Relaxed surfaces of WOBrI2 (P42/mnm)

Miller indices refer to the conventional cell with roughly a = 12.9 Å, c = 3.8 Å. A slab's termination, or an adsorbate's site, needn't be the most stable one. Unless it was free, the lattice is the bulk crystal's, which may come from another functional.

A (110) slab (8 Br, 16 I, 8 O and 8 W atoms), relaxed in r2SCAN:
40
Lattice="3.7688 0 0 0 17.779 0 0 0 30.6621" pbc="T T F"
I 0 1.846 7.375
I 0 15.933 7.375
Br 1.884 8.89 8.836
I 1.884 5.379 9.05
I 1.884 12.4 9.05
W 0 0 9.376
O 1.884 0 9.439
Br 0 2.062 10.888
O 0 7.44 10.9
W 1.884 7.377 10.901
O 0 10.339 10.9
W 1.884 10.402 10.901
Br 0 15.717 10.888
O 1.884 0 12.338
W 0 0 12.397
I 1.884 5.37 12.74
I 1.884 12.409 12.74
Br 1.884 8.89 12.964
I 0 1.845 14.405
I 0 15.934 14.405
I 0 7.045 16.257
I 0 10.734 16.257
Br 1.884 0 17.698
I 1.884 3.519 17.923
I 1.884 14.26 17.923
W 0 8.89 18.266
O 1.884 8.89 18.324
O 0 1.449 19.763
W 1.884 1.512 19.761
Br 0 6.828 19.774
Br 0 10.951 19.774
O 0 16.33 19.763
W 1.884 16.267 19.761
O 1.884 8.89 21.223
W 0 8.89 21.286
I 1.884 3.511 21.612
I 1.884 14.268 21.612
Br 1.884 0 21.826
I 0 7.044 23.288
I 0 10.735 23.288

A (320) slab (12 Br, 24 I, 12 O and 12 W atoms), relaxed in r2SCAN with the first 37 atoms held:
60
Lattice="3.7688 0 0 0 45.3277 0 0 0 29.7633" pbc="T T F"
I 0 16.444 11.58
Br 0 43.864 11.584
I 1.884 9.04 11.805
O 0 3.81 12.639
W 1.884 3.751 12.627
O 1.884 41.557 12.6
W 0 41.545 12.659
O 0 6.65 13.207
W 1.884 6.709 13.219
W 0 14.243 13.187
O 1.884 14.231 13.246
I 1.884 19.577 13.913
I 1.884 1.421 14.041
Br 0 11.924 14.262
I 0 30.263 14.344
I 0 39.344 14.266
Br 1.884 23.069 14.386
Br 1.884 4.825 14.946
I 0 42.959 14.989
Br 0 15.97 15.071
I 0 33.878 15.066
I 1.884 26.473 15.292
I 1.884 8.317 15.42
W 0 13.651 16.145
O 1.884 13.663 16.086
O 0 21.244 16.126
W 1.884 21.185 16.114
O 0 24.084 16.694
W 1.884 24.143 16.705
W 0 31.677 16.674
O 1.884 31.665 16.733
I 1.884 37.011 17.399
I 1.884 18.854 17.527
Br 0 29.358 17.748
I 0 11.45 17.753
Br 1.884 40.502 17.873
Br 1.884 22.259 18.433
I 0 40.716 7.375
I 0 44.339 8.092
W 0 42.14 9.692
O 1.884 42.126 9.756
I 1.884 2.154 10.423
Br 0 39.819 10.773
Br 1.884 5.637 10.897
I 0 12.824 10.861
I 0 15.069 18.471
Br 0 33.398 18.561
I 1.884 43.91 18.767
I 1.884 25.74 18.909
W 0 31.08 19.638
O 1.884 31.092 19.576
W 1.884 38.617 19.599
O 0 38.679 19.613
O 0 41.525 20.176
W 1.884 41.59 20.188
I 1.884 36.296 21.021
I 0 28.876 21.237
Br 1.884 39.702 21.916
I 0 32.494 21.964
I 1.884 43.187 22.389

A (210) slab (8 Br, 16 I, 8 O and 8 W atoms), relaxed in r2SCAN with the first 22 atoms held:
40
Lattice="3.7688 0 0 0 28.1111 0 0 0 29.9525" pbc="T T F"
Br 0 24.446 11.941
Br 1.884 3.464 12.142
W 0 22.012 12.72
O 1.884 22.031 12.663
I 0 10.608 12.992
I 1.884 6.73 13.463
O 0 1.437 13.642
W 1.884 1.38 13.623
I 0 19.628 14.042
I 0 14.105 14.158
O 0 4.185 14.558
W 1.884 4.242 14.577
I 1.884 27.003 14.736
I 0 23.125 15.207
W 0 11.721 15.48
O 1.884 11.702 15.537
Br 1.884 2.159 16.057
Br 0 9.287 16.258
I 1.884 16.925 16.862
I 1.884 5.564 16.96
Br 0 13.202 17.563
Br 1.884 20.33 17.765
I 0 21.844 7.374
I 0 25.35 8.535
W 0 22.97 9.85
O 1.884 22.948 9.912
Br 0 20.533 10.634
I 1.884 0.069 11.237
W 0 10.767 18.346
O 1.884 10.786 18.286
I 1.884 23.6 19.075
W 1.884 18.245 19.243
O 0 18.305 19.264
I 0 8.382 19.661
O 0 21.059 20.177
W 1.884 21.121 20.197
I 1.884 15.766 20.366
I 0 11.883 20.828
Br 1.884 19.034 21.677
I 1.884 22.432 22.58

A (310) slab (12 Br, 24 I, 12 O and 12 W atoms), relaxed in r2SCAN:
60
Lattice="3.7688 0 0 0 39.7551 0 0 0 30.6297" pbc="T T F"
I 0 31.742 7.33
I 1.884 9.558 8.155
I 0 35.04 8.996
Br 1.884 12.798 9.512
W 0 32.49 9.944
O 1.884 32.46 10.003
Br 0 29.966 10.362
W 1.884 10.53 10.696
O 0 10.588 10.724
I 1.884 15.858 11.252
I 0 19.808 11.346
I 1.884 7.92 11.47
O 0 13.192 12.001
W 1.884 13.249 12.031
I 1.884 37.433 12.097
Br 0 33.644 12.229
W 0 31.12 12.645
O 1.884 31.148 12.588
I 0 23.109 13.007
Br 1.884 10.982 13.215
Br 1.884 0.919 13.467
I 0 28.567 13.594
O 1.884 20.531 14.02
W 0 20.558 13.964
Br 0 18.038 14.388
I 1.884 14.236 14.566
W 1.884 38.397 14.64
O 0 38.457 14.669
I 1.884 3.969 15.226
I 0 31.86 15.265
I 0 7.895 15.365
I 1.884 35.786 15.404
O 0 1.298 15.96
W 1.884 1.358 15.99
I 1.884 25.519 16.064
Br 0 21.717 16.242
O 1.884 19.225 16.61
W 0 19.197 16.665
I 0 11.188 17.036
Br 1.884 38.836 17.163
Br 1.884 28.774 17.415
I 0 16.646 17.623
W 0 8.635 17.984
O 1.884 8.607 18.041
Br 0 6.112 18.401
I 1.884 2.322 18.532
W 1.884 26.507 18.599
O 0 26.563 18.628
I 1.884 31.835 19.16
I 0 19.947 19.283
I 1.884 23.897 19.378
O 0 29.167 19.905
W 1.884 29.225 19.934
Br 0 9.789 20.267
O 1.884 7.295 20.627
W 0 7.265 20.685
Br 1.884 26.957 21.117
I 0 4.715 21.633
I 1.884 30.197 22.474
I 0 8.013 23.299
